Relaxed structures: R-3m Sr3V2O8(0001) on P-4m2 AlGaAs2(100) [zincblende (110)]

4 cells of Sr3V2O8(0001) on 5 of AlGaAs2(100), with [1-210] along [001]; the film is strained by +3.4% and +1.7% in the plane and −1.3% along its normal. The learned potential PET-MAD placed the film on the substrate, for up to three pairs of terminations. DFT then relaxed up to 6 Å on each side of the interface, with the rest of the substrate held and the rest of the film rigid, and the same atoms of each slab alone.

The interface (30 Al, 60 As, 30 Ga, 96 O, 36 Sr and 24 V atoms), relaxed in r2SCAN+rVV10:
276
Lattice="0 5.6719 0 -19.9796 0 0 0 0 57.6" pbc="T T F"
As -17.985 4.082 7.187
As -13.989 4.082 7.187
As -9.993 4.082 7.187
As -5.997 4.082 7.187
As -2.001 4.082 7.187
Ga -15.986 5.254 7.879
Ga -11.991 5.254 7.879
Ga -7.995 5.254 7.879
Ga -3.999 5.254 7.879
Ga -0.003 5.254 7.879
Al -17.982 2.846 9.319
Al -13.986 2.846 9.319
Al -9.99 2.846 9.319
Al -5.994 2.846 9.319
Al -1.998 2.846 9.319
As -15.986 1.431 9.436
As -11.99 1.431 9.436
As -7.994 1.431 9.436
As -3.998 1.431 9.436
As -0.002 1.431 9.436
As -17.979 4.216 11.391
As -13.983 4.216 11.391
As -9.987 4.216 11.391
As -5.991 4.216 11.391
As -1.995 4.216 11.391
Ga -19.976 5.653 11.434
Ga -15.98 5.653 11.434
Ga -11.984 5.653 11.434
Ga -7.988 5.653 11.434
Ga -3.992 5.653 11.434
As -15.984 1.421 13.413
As -11.988 1.421 13.413
As -7.992 1.421 13.413
As -3.996 1.421 13.413
As 0 1.421 13.413
Al -17.982 2.836 13.413
Al -13.986 2.836 13.413
Al -9.99 2.836 13.413
Al -5.994 2.836 13.413
Al -1.998 2.836 13.413
Ga -15.984 0 15.41
Ga -11.988 0 15.41
Ga -7.992 0 15.41
Ga -3.996 0 15.41
Ga 0 0 15.41
As -17.982 4.251 15.41
As -13.986 4.251 15.41
As -9.99 4.251 15.41
As -5.994 4.251 15.41
As -1.998 4.251 15.41
As -15.984 1.421 17.408
As -11.988 1.421 17.408
As -7.992 1.421 17.408
As -3.996 1.421 17.408
As 0 1.421 17.408
Al -17.982 2.836 17.408
Al -13.986 2.836 17.408
Al -9.99 2.836 17.408
Al -5.994 2.836 17.408
Al -1.998 2.836 17.408
Ga -15.984 0 19.406
Ga -11.988 0 19.406
Ga -7.992 0 19.406
Ga -3.996 0 19.406
Ga 0 0 19.406
As -17.982 4.251 19.406
As -13.986 4.251 19.406
As -9.99 4.251 19.406
As -5.994 4.251 19.406
As -1.998 4.251 19.406
As -15.984 1.421 21.404
As -11.988 1.421 21.404
As -7.992 1.421 21.404
As -3.996 1.421 21.404
As 0 1.421 21.404
Al -17.982 2.836 21.404
Al -13.986 2.836 21.404
Al -9.99 2.836 21.404
Al -5.994 2.836 21.404
Al -1.998 2.836 21.404
Ga -15.984 0 23.402
Ga -11.988 0 23.402
Ga -7.992 0 23.402
Ga -3.996 0 23.402
Ga 0 0 23.402
As -17.982 4.251 23.402
As -13.986 4.251 23.402
As -9.99 4.251 23.402
As -5.994 4.251 23.402
As -1.998 4.251 23.402
As -15.995 1.423 25.407
As -11.977 1.419 25.4
As -7.967 1.382 25.427
As -3.991 1.396 25.398
As -0.001 1.387 25.419
Al -18.011 2.838 25.377
Al -13.986 2.828 25.381
Al -9.953 2.823 25.387
Al -5.984 2.831 25.424
Al -1.987 2.816 25.406
Ga -16.014 0.015 27.427
As -1.991 4.176 27.435
As -18.035 4.309 27.365
As -13.996 4.293 27.377
As -9.937 4.29 27.38
Ga -3.966 5.598 27.373
Ga -11.961 5.67 27.405
Ga -0.107 0.049 27.508
As -5.943 4.141 27.494
Ga -7.869 5.661 27.481
Al -18.023 2.387 28.796
Al -9.899 2.444 28.919
Al -14.046 2.477 28.949
Al -5.799 2.515 29.413
Al -2.132 2.707 29.419
As -3.897 1.034 29.467
As -11.983 1.352 29.462
As -7.956 1.232 29.612
As -16.018 1.251 29.589
As -0.026 1.352 29.613
O -5.551 3.243 31.037
O -2.543 3.524 30.986
V -4.018 3.215 31.964
Sr -1.924 0.151 32.108
Sr -17.435 2.888 32.23
Sr -7.725 3.113 32.263
Sr -12.084 5.63 32.269
O -15.117 3.694 32.591
O -19.528 4.462 32.639
O -9.745 4.59 32.611
O -12.348 3.167 32.72
O -17.254 0.436 32.911
O -3.829 1.832 32.901
O -7.241 0.004 32.955
O -19.805 1.552 33.033
O -4.081 4.508 32.988
O -14.14 1.08 33.11
O -9.52 1.664 33.209
V -13.895 2.755 33.329
V -18.855 0.172 33.402
V -8.861 0.11 33.477
O -6.736 2.765 34.451
O -1.882 5.342 34.501
Sr -5.405 0.332 34.554
O -17.286 3.087 34.586
O -11.88 5.631 34.622
Sr -15.489 5.363 34.664
Sr -10.667 3.236 34.753
Sr -0.204 3.252 34.835
O -13.899 3.197 34.991
O -8.922 5.261 35.09
O -18.886 5.51 35.072
V -2.056 0.06 36.127
V -6.952 2.957 36.127
V -12.061 0.154 36.279
V -17.12 2.846 36.251
O -1.62 1.705 36.485
O -16.334 1.379 36.637
O -8.563 2.663 36.649
O -3.7 5.476 36.589
O -13.719 0.11 36.742
O -6.39 4.497 36.651
O -11.375 1.661 36.752
O -5.882 1.743 36.756
O -18.743 2.758 36.855
O -16.279 4.198 36.872
O -11.204 4.488 36.938
O -1.088 4.566 36.92
Sr -18.684 0.109 37.382
Sr -8.695 0.109 37.382
Sr -13.69 2.945 37.382
Sr -3.7 2.945 37.382
Sr -15.361 0.133 38.728
Sr -5.371 0.133 38.728
Sr -10.366 2.969 38.728
Sr -0.376 2.969 38.728
O -17.812 1.557 39.347
O -7.823 1.557 39.347
O -12.817 4.393 39.347
O -2.828 4.393 39.347
O -10.394 0.1 39.356
O -0.404 0.1 39.356
O -12.857 1.525 39.353
O -2.868 1.525 39.353
O -15.389 2.936 39.356
O -5.399 2.936 39.356
O -17.852 4.361 39.353
O -7.862 4.361 39.353
V -12.024 0.128 39.92
V -2.034 0.128 39.92
V -17.019 2.964 39.92
V -7.029 2.964 39.92
O -15.342 0.113 41.122
O -5.352 0.113 41.122
O -10.347 2.949 41.122
O -0.357 2.949 41.122
Sr -18.688 0.121 41.368
Sr -8.698 0.121 41.368
Sr -13.693 2.957 41.368
Sr -3.704 2.957 41.368
O -12.042 0.133 41.612
O -2.052 0.133 41.612
O -17.037 2.969 41.612
O -7.047 2.969 41.612
V -15.36 0.116 42.815
V -5.371 0.116 42.815
V -10.366 2.952 42.815
V -0.376 2.952 42.815
O -16.99 0.153 43.378
O -7 0.153 43.378
O -14.563 1.52 43.389
O -4.573 1.52 43.389
O -19.524 1.553 43.383
O -9.534 1.553 43.383
O -11.995 2.989 43.378
O -2.005 2.989 43.378
O -19.558 4.356 43.389
O -14.529 4.389 43.383
O -9.568 4.356 43.389
O -4.54 4.389 43.383
Sr -12.024 0.109 44.008
Sr -2.035 0.109 44.008
Sr -17.019 2.945 44.008
Sr -7.03 2.945 44.008
Sr -18.691 0.133 45.354
Sr -8.701 0.133 45.354
Sr -13.696 2.969 45.354
Sr -3.706 2.969 45.354
O -16.206 1.438 45.834
O -6.216 1.438 45.834
O -11.211 4.274 45.834
O -1.221 4.274 45.834
O -13.692 0.204 45.997
O -3.702 0.204 45.997
O -11.05 1.455 46.021
O -1.061 1.455 46.021
O -18.687 3.04 45.997
O -8.697 3.04 45.997
O -16.045 4.291 46.021
O -6.056 4.291 46.021
V -15.342 0.114 46.482
V -5.352 0.114 46.482
V -10.347 2.95 46.482
V -0.357 2.95 46.482
O -18.516 0.468 47.755
O -8.526 0.468 47.755
O -13.521 3.304 47.755
O -3.531 3.304 47.755
Sr -16.959 2.652 48.032
Sr -6.97 2.652 48.032
Sr -11.964 5.488 48.032
Sr -1.975 5.488 48.032
O -15.474 0.363 48.149
O -5.485 0.363 48.149
O -10.48 3.199 48.149
O -0.49 3.199 48.149
V -18.601 0.068 49.408
V -8.612 0.068 49.408
V -13.607 2.904 49.408
V -3.617 2.904 49.408
O -13.185 1.277 49.742
O -3.195 1.277 49.742
O -18.18 4.112 49.742
O -8.19 4.112 49.742
O -10.21 0.386 49.943
O -0.22 0.386 49.943
O -15.204 3.222 49.943
O -5.215 3.222 49.943
O -17.525 1.127 50.204
O -7.535 1.127 50.204
O -12.53 3.963 50.204
O -2.54 3.963 50.204
Sr -15.257 0.031 50.401
Sr -5.267 0.031 50.401
Sr -10.262 2.867 50.401
Sr -0.272 2.867 50.401

The strained slab of R-3m Sr3V2O8(0001) alone (96 O, 36 Sr and 24 V atoms), relaxed in r2SCAN+rVV10:
156
Lattice="0 5.6719 0 -19.9796 0 0 0 0 32" pbc="T T F"
Sr -11.809 0.115 6.985
Sr -1.81 0.386 7.017
Sr -17.311 2.929 6.958
Sr -7.314 2.91 6.955
O -14.993 3.697 7.166
O -4.991 3.705 7.151
O -19.376 4.525 7.189
O -9.389 4.48 7.204
O -2.195 3.075 7.339
O -12.201 3.275 7.311
O -17.064 0.427 7.493
O -7.098 0.418 7.467
O -9.612 1.548 7.585
O -19.559 1.592 7.597
O -13.929 1.121 7.687
O -4.029 1.116 7.752
V -13.742 2.812 7.922
V -18.669 0.179 8.015
V -8.695 0.16 8.008
V -3.781 2.8 7.952
O -17.054 3.134 9.215
O -7.063 3.113 9.215
O -11.747 5.563 9.245
O -1.771 5.55 9.23
Sr -15.344 5.386 9.327
Sr -5.399 5.376 9.337
Sr -10.401 3.255 9.398
Sr -0.409 3.296 9.388
O -13.791 3.219 9.586
O -3.824 3.253 9.603
O -18.752 5.505 9.667
O -8.743 5.503 9.666
V -11.986 0.142 10.898
V -2.005 0.149 10.887
V -17.04 2.878 10.888
V -7.056 2.867 10.891
O -13.65 0.126 11.343
O -3.664 0.141 11.342
O -16.299 1.386 11.297
O -6.311 1.38 11.308
O -1.322 1.657 11.333
O -11.309 1.651 11.351
O -18.672 2.877 11.432
O -8.689 2.857 11.428
O -16.154 4.197 11.531
O -6.182 4.192 11.537
O -11.136 4.496 11.579
O -1.156 4.507 11.576
Sr -18.657 0.084 12.031
Sr -8.667 0.084 12.031
Sr -13.662 2.92 12.031
Sr -3.672 2.92 12.031
Sr -15.333 0.108 13.377
Sr -5.343 0.108 13.377
Sr -10.338 2.944 13.377
Sr -0.348 2.944 13.377
O -10.366 0.075 14.005
O -0.376 0.075 14.005
O -17.785 1.531 13.996
O -12.829 1.5 14.001
O -7.795 1.531 13.996
O -2.84 1.5 14.001
O -15.361 2.911 14.005
O -5.371 2.911 14.005
O -17.824 4.336 14.001
O -7.835 4.336 14.001
O -12.79 4.367 13.996
O -2.8 4.367 13.996
V -11.996 0.103 14.569
V -2.006 0.103 14.569
V -16.991 2.939 14.569
V -7.001 2.939 14.569
O -15.314 0.088 15.771
O -5.324 0.088 15.771
O -10.319 2.924 15.771
O -0.329 2.924 15.771
Sr -18.66 0.096 16.016
Sr -8.671 0.096 16.016
Sr -13.665 2.932 16.016
Sr -3.676 2.932 16.016
O -12.014 0.107 16.261
O -2.024 0.107 16.261
O -17.009 2.943 16.261
O -7.019 2.943 16.261
V -15.332 0.091 17.463
V -5.343 0.091 17.463
V -10.338 2.927 17.463
V -0.348 2.927 17.463
O -16.962 0.128 18.026
O -6.972 0.128 18.026
O -19.496 1.528 18.031
O -14.535 1.495 18.037
O -9.507 1.528 18.031
O -4.545 1.495 18.037
O -11.967 2.964 18.026
O -1.977 2.964 18.026
O -19.53 4.331 18.037
O -9.54 4.331 18.037
O -14.501 4.364 18.031
O -4.512 4.364 18.031
Sr -11.997 0.084 18.656
Sr -2.007 0.084 18.656
Sr -16.991 2.92 18.656
Sr -7.002 2.92 18.656
Sr -18.663 0.108 20.002
Sr -8.673 0.108 20.002
Sr -13.668 2.944 20.002
Sr -3.678 2.944 20.002
O -16.178 1.413 20.483
O -6.188 1.413 20.483
O -11.183 4.249 20.483
O -1.193 4.249 20.483
O -13.664 0.179 20.646
O -3.674 0.179 20.646
O -18.659 3.015 20.646
O -8.669 3.015 20.646
O -11.022 1.43 20.67
O -1.033 1.43 20.67
O -16.017 4.266 20.67
O -6.028 4.266 20.67
V -15.314 0.088 21.131
V -5.324 0.088 21.131
V -10.319 2.924 21.131
V -0.329 2.924 21.131
O -18.488 0.442 22.403
O -8.498 0.442 22.403
O -13.493 3.278 22.403
O -3.503 3.278 22.403
Sr -16.931 2.627 22.68
Sr -6.942 2.627 22.68
Sr -11.937 5.463 22.68
Sr -1.947 5.463 22.68
O -15.446 0.338 22.797
O -5.457 0.338 22.797
O -10.452 3.174 22.797
O -0.462 3.174 22.797
V -18.573 0.043 24.057
V -8.584 0.043 24.057
V -13.579 2.879 24.057
V -3.589 2.879 24.057
O -13.157 1.251 24.39
O -3.167 1.251 24.39
O -18.152 4.087 24.39
O -8.162 4.087 24.39
O -10.182 0.361 24.592
O -0.192 0.361 24.592
O -15.177 3.197 24.592
O -5.187 3.197 24.592
O -17.497 1.102 24.853
O -7.507 1.102 24.853
O -12.502 3.938 24.853
O -2.513 3.938 24.853
Sr -15.229 0.005 25.05
Sr -5.239 0.005 25.05
Sr -10.234 2.841 25.05
Sr -0.244 2.841 25.05

The interface (30 Al, 60 As, 30 Ga, 96 O, 36 Sr and 24 V atoms), relaxed in r2SCAN+rVV10:
276
Lattice="0 5.6719 0 -19.9796 0 0 0 0 57.6" pbc="T T F"
As -15.992 1.241 7.109
As -11.997 1.241 7.109
As -8.001 1.241 7.109
As -4.005 1.241 7.109
As -0.009 1.241 7.109
Al -17.99 2.427 7.766
Al -13.994 2.427 7.766
Al -9.998 2.427 7.766
Al -6.002 2.427 7.766
Al -2.006 2.427 7.766
Ga -15.984 0.022 9.257
Ga -11.988 0.022 9.257
Ga -7.992 0.022 9.257
Ga -3.996 0.022 9.257
Ga 0 0.022 9.257
As -17.983 4.26 9.348
As -13.987 4.26 9.348
As -9.991 4.26 9.348
As -5.995 4.26 9.348
As -1.999 4.26 9.348
As -15.986 1.405 11.323
As -11.991 1.405 11.323
As -7.995 1.405 11.323
As -3.999 1.405 11.323
As -0.003 1.405 11.323
Al -17.983 2.828 11.349
Al -13.988 2.828 11.349
Al -9.992 2.828 11.349
Al -5.996 2.828 11.349
Al -2 2.828 11.349
Ga -15.984 0 13.334
Ga -11.988 0 13.334
Ga -7.992 0 13.334
Ga -3.996 0 13.334
Ga 0 0 13.334
As -17.982 4.251 13.334
As -13.986 4.251 13.334
As -9.99 4.251 13.334
As -5.994 4.251 13.334
As -1.998 4.251 13.334
As -15.984 1.421 15.332
As -11.988 1.421 15.332
As -7.992 1.421 15.332
As -3.996 1.421 15.332
As 0 1.421 15.332
Al -17.982 2.836 15.332
Al -13.986 2.836 15.332
Al -9.99 2.836 15.332
Al -5.994 2.836 15.332
Al -1.998 2.836 15.332
Ga -15.984 0 17.33
Ga -11.988 0 17.33
Ga -7.992 0 17.33
Ga -3.996 0 17.33
Ga 0 0 17.33
As -17.982 4.251 17.33
As -13.986 4.251 17.33
As -9.99 4.251 17.33
As -5.994 4.251 17.33
As -1.998 4.251 17.33
As -15.984 1.421 19.328
As -11.988 1.421 19.328
As -7.992 1.421 19.328
As -3.996 1.421 19.328
As 0 1.421 19.328
Al -17.982 2.836 19.328
Al -13.986 2.836 19.328
Al -9.99 2.836 19.328
Al -5.994 2.836 19.328
Al -1.998 2.836 19.328
Ga -15.984 0 21.326
Ga -11.988 0 21.326
Ga -7.992 0 21.326
Ga -3.996 0 21.326
Ga 0 0 21.326
As -17.982 4.251 21.326
As -13.986 4.251 21.326
As -9.99 4.251 21.326
As -5.994 4.251 21.326
As -1.998 4.251 21.326
As -15.984 1.421 23.324
As -11.988 1.421 23.324
As -7.992 1.421 23.324
As -3.996 1.421 23.324
As 0 1.421 23.324
Al -17.982 2.836 23.324
Al -13.986 2.836 23.324
Al -9.99 2.836 23.324
Al -5.994 2.836 23.324
Al -1.998 2.836 23.324
Ga -11.99 0.002 25.329
As -17.989 4.225 25.348
As -13.983 4.231 25.348
As -9.998 4.234 25.347
As -5.993 4.237 25.339
As -1.992 4.225 25.347
Ga -15.99 5.65 25.293
Ga -7.999 5.663 25.314
Ga -3.986 5.657 25.302
Ga -0.001 5.665 25.315
As -16 1.441 27.28
As -3.974 1.433 27.301
As -0.005 1.425 27.333
As -8.003 1.456 27.313
As -11.993 1.437 27.354
Al -5.981 2.838 27.376
Al -17.999 2.86 27.419
Al -13.996 2.852 27.405
Al -10.005 2.884 27.421
Al -1.984 2.87 27.425
Ga -15.996 5.258 28.803
Ga -7.976 5.315 28.907
Ga -3.945 5.265 28.863
Ga -0.019 5.279 28.944
Ga -12.039 5.327 29.015
As -5.982 4.08 29.49
As -9.99 4.154 29.536
As -17.978 4.101 29.553
As -14.024 4.061 29.55
As -1.995 4.059 29.589
O -12.892 0.389 32.448
Sr -9.724 2.5 32.391
Sr -19.693 2.602 32.363
Sr -15.269 5.305 32.409
Sr -5.297 5.296 32.425
O -2.965 0.407 32.524
O -7.334 1.222 32.599
O -17.318 1.252 32.604
O -0.164 5.663 32.572
O -10.115 5.649 32.721
O -15.008 2.819 32.993
O -5.026 2.806 32.99
O -11.86 3.508 33.081
O -1.873 3.539 33.123
O -17.506 3.983 33.104
O -7.531 3.955 33.073
V -11.673 5.198 33.293
V -1.683 5.233 33.279
V -6.64 2.543 33.462
V -16.62 2.559 33.476
O -19.682 2.304 34.648
O -14.899 5.553 34.645
Sr -3.275 2.115 34.748
O -9.72 2.278 34.679
O -4.931 5.532 34.666
Sr -18.367 0.016 34.828
Sr -13.256 2.125 34.753
Sr -8.371 5.659 34.834
O -1.659 0.005 34.939
O -11.756 5.622 34.956
O -16.721 2.156 35.114
O -6.749 2.16 35.106
V -9.926 2.547 36.328
V -19.913 2.564 36.302
V -14.949 5.287 36.312
V -4.962 5.276 36.33
O -14.231 3.784 36.728
O -4.252 3.766 36.735
O -11.587 2.538 36.778
O -1.596 2.572 36.753
O -19.216 4.064 36.756
O -9.232 4.057 36.762
O -16.592 5.278 36.831
O -6.603 5.277 36.852
O -14.06 0.925 36.965
O -4.048 0.909 36.964
O -19.096 1.235 37.005
O -9.095 1.22 37.018
Sr -16.578 2.52 37.447
Sr -6.588 2.52 37.447
Sr -11.583 5.356 37.447
Sr -1.593 5.356 37.447
Sr -13.254 2.496 38.793
Sr -3.264 2.496 38.793
Sr -18.249 5.332 38.793
Sr -8.259 5.332 38.793
O -15.706 1.072 39.412
O -10.751 1.104 39.417
O -5.716 1.072 39.412
O -0.761 1.104 39.417
O -18.277 2.529 39.421
O -8.287 2.529 39.421
O -15.745 3.94 39.417
O -10.711 3.908 39.412
O -5.756 3.94 39.417
O -0.721 3.908 39.412
O -13.282 5.365 39.421
O -3.292 5.365 39.421
V -19.907 2.501 39.985
V -9.917 2.501 39.985
V -14.912 5.337 39.985
V -4.923 5.337 39.985
O -13.235 2.516 41.187
O -3.245 2.516 41.187
O -18.23 5.352 41.187
O -8.24 5.352 41.187
Sr -16.581 2.508 41.432
Sr -6.592 2.508 41.432
Sr -11.587 5.344 41.432
Sr -1.597 5.344 41.432
O -19.925 2.496 41.677
O -9.935 2.496 41.677
O -14.93 5.332 41.677
O -4.941 5.332 41.677
V -13.254 2.513 42.879
V -3.264 2.513 42.879
V -18.248 5.349 42.879
V -8.259 5.349 42.879
O -17.417 1.076 43.447
O -7.428 1.076 43.447
O -14.883 2.475 43.442
O -4.893 2.475 43.442
O -12.422 3.912 43.447
O -2.433 3.912 43.447
O -19.878 5.311 43.442
O -9.888 5.311 43.442
O -12.456 1.109 43.453
O -2.466 1.109 43.453
O -17.451 3.945 43.453
O -7.461 3.945 43.453
Sr -19.908 2.52 44.072
Sr -9.918 2.52 44.072
Sr -14.913 5.356 44.072
Sr -4.923 5.356 44.072
Sr -16.584 2.496 45.418
Sr -6.594 2.496 45.418
Sr -11.589 5.332 45.418
Sr -1.599 5.332 45.418
O -14.099 1.191 45.899
O -4.109 1.191 45.899
O -19.094 4.027 45.899
O -9.104 4.027 45.899
O -18.933 1.174 46.086
O -8.944 1.174 46.086
O -11.585 2.425 46.062
O -1.595 2.425 46.062
O -13.938 4.01 46.086
O -3.949 4.01 46.086
O -16.58 5.261 46.062
O -6.59 5.261 46.062
V -13.235 2.515 46.546
V -3.245 2.515 46.546
V -18.23 5.351 46.546
V -8.24 5.351 46.546
O -16.409 2.161 47.819
O -6.419 2.161 47.819
O -11.414 4.997 47.819
O -1.425 4.997 47.819
Sr -19.847 2.813 48.096
Sr -9.858 2.813 48.096
Sr -14.853 5.649 48.096
Sr -4.863 5.649 48.096
O -13.368 2.266 48.213
O -3.378 2.266 48.213
O -18.363 5.102 48.213
O -8.373 5.102 48.213
V -16.495 2.561 49.472
V -6.505 2.561 49.472
V -11.5 5.397 49.472
V -1.51 5.397 49.472
O -11.078 1.352 49.806
O -1.089 1.352 49.806
O -16.073 4.188 49.806
O -6.083 4.188 49.806
O -18.093 2.243 50.008
O -8.103 2.243 50.008
O -13.098 5.079 50.008
O -3.108 5.079 50.008
O -15.418 1.501 50.269
O -5.428 1.501 50.269
O -10.423 4.337 50.269
O -0.434 4.337 50.269
Sr -13.15 2.598 50.466
Sr -3.16 2.598 50.466
Sr -18.145 5.434 50.466
Sr -8.155 5.434 50.466
